Relaxed structures: NaTa0.75Sb0.25O3/LaAlO3 on NdGaO3(001)

Each layer is strained to the substrate's lattice, and an alloy is one ordered cell. In a superlattice, the layers' middles were held while the interfaces relaxed.

Bulk NaTa0.75Sb0.25O3, strained in its (001) plane, started from a⁻a⁻c⁺ tilts (NaTa0.75Sb0.25O3), relaxed in r2SCAN:
{"group": "P-1", "cell": {"a": 5.47, "b": 5.47, "c": 7.756, "alpha": 90.0, "beta": 90.06, "gamma": 90.0}, "sites": [["Na", "2i", 0.0254, 0.5029, 0.2498], ["Na", "2i", 0.4747, 0.004, 0.7505], ["O", "2i", 0.0131, 0.9319, 0.7499], ["O", "2i", 0.2099, 0.2906, 0.9652], ["O", "2i", 0.2121, 0.2891, 0.5372], ["O", "2i", 0.2885, 0.7884, 0.4631], ["O", "2i", 0.2905, 0.7907, 0.034], ["O", "2i", 0.4844, 0.4284, 0.2504], ["Sb", "1h", 0.5, 0.5, 0.5], ["Ta", "1a", 0, 0, 0], ["Ta", "1b", 0, 0, 0.5], ["Ta", "1e", 0.5, 0.5, 0]]}

Bulk NaTa0.75Sb0.25O3, strained in its (001) plane, started from a⁻a⁻c⁻ tilts (NaTa0.75Sb0.25O3), relaxed in r2SCAN:
{"group": "P-1", "cell": {"a": 5.47, "b": 5.47, "c": 7.797, "alpha": 90.0, "beta": 90.55, "gamma": 90.0}, "sites": [["Na", "2i", 0.0001, 0.5044, 0.7502], ["Na", "2i", 0.4999, 0.0035, 0.2495], ["O", "2i", 0.0003, 0.9407, 0.7499], ["O", "2i", 0.208, 0.2918, 0.971], ["O", "2i", 0.2108, 0.7102, 0.4691], ["O", "2i", 0.2899, 0.2111, 0.5315], ["O", "2i", 0.2922, 0.7918, 0.0287], ["O", "2i", 0.4992, 0.4373, 0.2503], ["Sb", "1h", 0.5, 0.5, 0.5], ["Ta", "1a", 0, 0, 0], ["Ta", "1b", 0, 0, 0.5], ["Ta", "1e", 0.5, 0.5, 0]]}

A superlattice of the two layers (11 Al, 11 La, 13 Na, 72 O, 3 Sb and 10 Ta atoms), relaxed in r2SCAN:
120
Lattice="5.47 0 0 0 5.47 0 -0.0005 0.0244 45.7319" pbc="T T T"
O 4.132 4.092 0.249
O 4.088 1.328 0.258
O 2.477 2.737 1.9
La 5.456 2.724 1.886
O 0.26 5.466 1.867
La 2.714 5.462 1.886
O 4.099 1.371 3.568
O 4.091 4.101 3.57
Al 5.469 5.465 3.732
Al 2.729 2.732 3.768
O 1.371 1.362 3.911
O 1.361 4.093 3.914
O 2.974 2.733 5.608
La 5.468 2.732 5.615
La 2.737 5.468 5.614
O 5.228 5.47 5.597
O 1.367 1.368 7.3
O 1.368 4.103 7.3
Al 2.735 2.735 7.463
Al 0 5.47 7.463
O 4.102 1.367 7.626
O 4.103 4.102 7.626
La 0.002 2.735 9.329
O 2.499 2.735 9.329
O 0.236 5.47 9.329
La 2.733 5.47 9.329
O 4.102 1.367 11.031
O 4.103 4.102 11.031
Al 2.735 2.735 11.195
Al 0 5.47 11.195
O 1.367 1.368 11.358
O 1.368 4.103 11.358
O 2.971 2.735 13.06
La 5.468 2.735 13.06
La 2.737 5.47 13.06
O 5.234 5.47 13.06
O 1.366 4.102 14.745
O 1.361 1.372 14.756
Al 2.739 2.736 14.918
Al 5.466 5.468 14.918
O 4.096 1.362 15.075
O 4.1 4.104 15.066
La 0.012 2.737 16.738
O 2.515 2.749 16.771
O 0.227 5.453 16.772
La 2.737 5.466 16.832
O 4.139 1.404 18.466
O 4.121 4.08 18.494
Al 2.73 2.727 18.625
Al 0.006 5.478 18.627
O 1.344 1.389 18.756
O 1.342 4.076 18.786
Na 2.746 0.011 20.278
La 5.468 2.757 20.28
O 5.212 0.017 20.539
O 2.959 2.657 20.55
O 1.6 4.335 22.204
O 1.064 1.653 22.292
Ta 2.73 2.713 22.475
Ta 5.466 5.454 22.461
O 4.383 3.804 22.63
O 3.838 1.106 22.728
O 0.352 0.044 24.407
Na 5.466 2.599 24.438
O 2.377 2.86 24.423
Na 2.725 5.338 24.448
O 3.889 1.166 26.053
O 4.325 3.892 26.074
Sb 2.742 2.746 26.356
Ta 5.469 5.476 26.353
O 1.155 1.592 26.609
O 1.591 4.327 26.643
Na 2.721 0.151 28.3
O 3.132 2.648 28.279
Na 0.024 2.881 28.294
O 5.094 5.411 28.278
O 1.59 4.331 29.949
O 1.145 1.598 29.956
Ta 2.735 2.744 30.219
Ta 0 5.479 30.219
O 3.88 1.158 30.489
O 4.325 3.89 30.482
O 0.372 0.083 32.159
Na 5.448 2.608 32.154
O 2.343 2.832 32.161
Na 2.751 5.342 32.157
O 3.888 1.173 33.809
O 4.312 3.905 33.811
Sb 2.735 2.748 34.097
Ta 0 5.483 34.097
O 1.157 1.592 34.384
O 1.581 4.323 34.386
Na 2.719 0.154 36.038
O 3.127 2.665 36.034
Na 0.022 2.888 36.04
O 5.097 5.413 36.035
O 1.142 1.608 37.7
O 1.586 4.342 37.694
Ta 2.729 2.754 37.952
Ta 0.001 5.489 38.006
O 3.875 1.174 38.244
O 4.316 3.901 38.238
O 0.364 0.1 39.92
Na 5.434 2.609 39.9
O 2.312 2.851 39.887
Na 2.74 5.359 39.897
O 3.877 1.187 41.556
O 4.303 3.919 41.562
Sb 2.719 2.761 41.782
Ta 5.451 0.026 41.921
O 1.162 1.61 42.134
O 1.577 4.326 42.133
O 3.119 2.701 43.725
Na 2.706 0.116 43.764
Na 0.016 2.887 43.765
O 5.141 5.456 43.813
Al 5.445 0.027 45.647
O 1.315 1.401 45.579
Ta 2.709 2.76 45.577
O 1.372 4.171 45.568
